Relaxed point defects in Ca3AuN (Pnma)

Each is one defect in a periodic cell, named by the atoms that it adds and removes. Nearby atoms may have rearranged, and its site needn't be the most stable one. Unless it was free, the lattice is the bulk crystal's, which may come from another functional.

One N vacancy (Au12Ca36N11), relaxed in r2SCAN:
59
Lattice="6.7921 0 -6.7974 0 -9.6121 0 -20.3762 -19.2242 0" pbc="T T T"
Au -10.127 -21.619 -6.757
N 0.013 -14.417 -6.788
Au -3.3 -12.024 -6.772
Au 3.604 -11.965 -6.788
Ca -6.743 -16.818 -6.577
Ca 0.073 -7.204 -6.55
Ca -13.633 -26.28 -6.463
Ca -4.957 -14.226 -5.263
Ca -4.921 -9.808 -5.299
Ca 1.893 -9.807 -5.332
Ca 1.865 -4.593 -5.264
Ca -11.704 -23.833 -5.229
Ca -11.559 -19.425 -5.159
Ca -15.135 -23.717 -4.917
Ca -8.259 -19.374 -4.883
Ca -8.335 -14.265 -4.947
Ca -1.536 -14.274 -4.94
Ca -1.522 -9.75 -4.941
Ca -15.181 -19.517 -4.769
Ca -3.454 -7.193 -3.676
Ca 3.523 -7.185 -3.737
Ca -10.178 -16.811 -3.601
Au -13.411 -21.601 -3.456
N -10.151 -19.229 -3.37
Au -13.657 -16.856 -3.397
Au -6.872 -16.803 -3.389
N -10.176 -14.424 -3.39
N -3.408 -14.413 -3.408
Au -6.712 -12.033 -3.409
Au 0.072 -11.981 -3.4
N -3.433 -9.608 -3.427
N 3.396 -4.806 -3.399
N 3.396 0 -3.399
Au -0.173 -7.235 -3.341
Ca -3.406 -12.026 -3.196
Ca -17.107 -21.651 -3.061
Ca -10.13 -21.643 -3.121
Ca 1.597 -9.32 -2.029
Ca -12.062 -19.087 -1.857
Ca -12.048 -14.562 -1.857
Ca -5.326 -9.462 -1.914
Ca 1.55 -5.119 -1.88
Ca -5.249 -14.572 -1.85
Ca -2.026 -9.412 -1.639
Ca -1.88 -5.003 -1.568
Ca -15.449 -24.243 -1.533
Ca -15.477 -19.029 -1.466
Ca -8.663 -19.029 -1.498
Ca -8.627 -14.611 -1.535
Ca 0.048 -2.557 -0.334
Ca -13.657 -21.632 -0.247
Ca -6.841 -12.018 -0.22
N -13.594 -19.224 0
Au -17.188 -16.872 -0.01
Au -10.284 -16.812 -0.025
N -13.597 -14.419 -0.009
N -6.782 -9.612 0
Au -3.457 -7.218 -0.041
N 0 -4.806 0
